Relaxed structures: Cd0.25Mg0.75S0.9375Se0.0625/Al0.0625Ga0.9375P0.875Sb0.125 on Ge(110)

Each layer is strained to the substrate's lattice, and an alloy is one quasirandom cell.

Bulk Cd0.25Mg0.75S0.9375Se0.0625, strained in its (110) plane (4 Cd, 12 Mg, 15 S and 1 Se atoms), relaxed in r2SCAN+rVV10:
32
Lattice="7.9903 0 0 0 11.3 0 0 0 8.1798" pbc="T T T"
Cd 4.02 0.044 1.015
S 2.059 4.206 1.036
S 5.918 4.185 1.045
Mg 3.996 5.677 1.022
Cd 7.974 5.665 1.004
S 5.978 9.735 1.016
S 2.016 9.803 0.974
Cd 7.97 11.284 1.078
S 3.994 1.445 3.126
S 7.986 1.461 3.13
Mg 1.999 2.854 3.071
Mg 5.983 2.859 3.104
S 4.06 6.984 3.075
S 7.931 7.032 3.134
Cd 2.019 8.462 3.105
Mg 5.976 8.468 3.095
Mg 3.998 0.027 5.112
S 2.013 4.251 5.098
S 5.979 4.253 5.118
Mg 0.001 5.622 5.113
Mg 3.996 5.671 5.113
S 5.974 9.875 5.098
Mg 7.987 11.268 5.055
S 2.015 9.918 5.173
S 3.999 1.455 7.092
Se 7.987 1.458 7.103
S 3.998 7.031 7.15
S 0.006 7.076 7.076
Mg 2.012 8.456 7.131
Mg 5.99 8.455 7.107
Mg 2.058 2.91 7.153
Mg 5.933 2.91 7.155

Bulk Al0.0625Ga0.9375P0.875Sb0.125, strained in its (110) plane (1 Al, 15 Ga, 14 P and 2 Sb atoms), relaxed in r2SCAN+rVV10:
32
Lattice="7.9903 0 0 0 11.3 0 0 0 7.7231" pbc="T T T"
P 2.029 4.297 0.989
Sb 5.978 4.282 0.991
Ga 0.128 5.75 0.959
Ga 3.88 5.784 0.981
P 2.016 9.861 0.986
P 5.974 9.86 0.987
Ga 3.993 11.282 0.97
Ga 0 11.171 1.086
P 0.026 1.368 2.925
P 3.975 1.383 2.918
Ga 2.006 2.816 2.905
P 0.025 7.106 2.913
P 3.975 7.115 2.916
Ga 5.974 8.439 2.898
Ga 2.02 8.462 2.916
Al 5.996 2.68 3.032
Ga 0.023 11.14 4.72
P 2.022 4.287 4.806
P 5.967 4.284 4.786
Ga 0.007 5.65 4.826
Ga 3.989 5.676 4.801
P 2.018 9.859 4.807
P 5.973 9.861 4.808
Ga 3.965 11.256 4.822
Ga 5.843 2.818 6.62
Sb 0.013 1.407 6.745
P 3.959 1.392 6.735
P 0.027 7.111 6.735
P 3.972 7.112 6.734
Ga 1.999 8.492 6.737
Ga 2.118 2.934 6.757
Ga 5.994 8.464 6.758

A superlattice of the two layers (2 Al, 8 Cd, 30 Ga, 24 Mg, 28 P, 30 S, 4 Sb and 2 Se atoms), relaxed in r2SCAN:
128
Lattice="7.9903 0 0 0 11.3 0 0 0 31.8058" pbc="T T T"
Cd 4.012 0.034 0.927
Cd 7.977 5.657 0.917
S 2.072 4.128 1.027
Mg 3.998 5.637 1.028
S 5.934 9.606 1.014
S 2.049 9.661 0.963
S 5.912 4.116 1.064
Cd 7.969 11.13 1.184
Mg 2.01 2.711 3.08
Mg 5.983 2.7 3.098
S 4.065 6.835 3.136
Cd 2.02 8.296 3.106
Mg 5.974 8.309 3.101
S 0.004 1.326 3.239
S 3.994 1.298 3.15
S 7.927 6.883 3.161
S 2.01 4.116 5.102
S 5.985 4.107 5.102
Mg 7.988 5.488 5.141
S 5.973 9.719 5.104
Mg 7.981 11.104 5.12
Mg 4.007 11.173 5.123
Mg 4.003 5.506 5.156
S 2.019 9.769 5.171
Se 0 1.321 7.139
S 3.998 1.301 7.102
Mg 2.067 2.769 7.143
Mg 5.926 2.758 7.12
S -0.001 6.939 7.104
Mg 2.012 8.308 7.126
Mg 5.981 8.322 7.128
S 3.998 6.89 7.172
S 2.016 9.653 9.146
S 5.917 4.047 9.171
S 2.069 4.051 9.223
Mg 3.998 5.531 9.212
Cd 7.984 5.516 9.213
S 5.977 9.597 9.214
Cd 4.012 11.206 9.222
Cd 7.977 11.144 9.284
Mg 5.984 2.717 11.201
S 0 1.334 11.333
S 4 1.305 11.348
Mg 2.012 2.724 11.28
S 4.069 6.815 11.279
Cd 2.023 8.279 11.255
Mg 5.977 8.305 11.271
S 7.927 6.866 11.364
S 5.986 4.121 13.186
Mg 7.986 11.091 13.21
S 2.015 4.125 13.295
Mg 4.001 5.532 13.347
S 5.974 9.723 13.257
S 2.013 9.771 13.289
Mg 3.995 11.152 13.314
Mg 0.003 5.505 13.389
Mg 5.926 2.626 15.084
Se 0.048 1.247 15.298
S 3.964 7.018 15.341
S 3.953 1.228 15.362
Mg 2.069 2.824 15.359
S 0.034 7.019 15.36
Mg 5.995 8.437 15.359
Mg 1.998 8.484 15.352
Sb 5.992 4.316 17.202
P 2 4.395 17.344
P 5.989 10.009 17.348
Ga 0.001 0.004 17.443
Ga 3.992 0.017 17.447
Ga 0.106 5.788 17.419
Ga 3.891 5.785 17.402
P 2 10.008 17.365
P 0.019 1.546 19.236
P 3.979 7.262 19.232
P 3.973 1.554 19.272
Ga 1.999 2.98 19.268
P 0.014 7.26 19.268
Ga 2.01 8.616 19.271
Ga 5.978 8.605 19.25
Al 5.99 2.862 19.351
Ga 0.019 11.291 21.031
P 5.962 4.434 21.141
Ga 3.988 5.831 21.136
Ga 3.962 0.108 21.168
P 2.021 4.44 21.172
Ga 0.002 5.797 21.177
P 2.015 10.003 21.17
P 5.968 10.01 21.168
Ga 5.839 2.973 22.985
P 3.956 1.545 23.081
Sb 0.009 1.555 23.072
Ga 2.115 3.083 23.114
P 0.022 7.261 23.081
P 3.973 7.261 23.077
Ga 1.997 8.638 23.1
Ga 5.992 8.618 23.114
Ga 3.992 0.134 25.033
Ga 0.129 5.899 25.019
Ga 3.879 5.929 25.045
P 2.026 4.441 25.07
Sb 5.98 4.425 25.104
P 2.015 10.014 25.07
P 5.972 10.013 25.066
Ga 7.989 0.026 25.152
P 0.027 1.503 27.011
P 3.975 1.527 26.976
Ga 2.002 2.954 26.983
P 0.027 7.261 26.962
P 3.97 7.262 26.977
Ga 2.019 8.627 27.007
Ga 5.971 8.587 26.971
Al 5.999 2.814 27.156
Ga 0.014 0.002 28.835
Ga 0.003 5.791 28.848
Ga 3.993 5.809 28.848
Ga 3.983 0.115 28.882
P 2.015 4.434 28.878
P 5.975 4.429 28.927
P 2.022 10.014 28.928
P 5.971 10.011 28.893
P 7.989 7.205 30.741
Ga 2.022 8.471 30.73
Ga 5.969 8.481 30.722
P 4 1.591 30.751
Ga 2.112 2.984 30.752
Ga 5.874 3.004 30.798
P 3.997 7.146 30.798
Sb 7.982 1.535 30.896
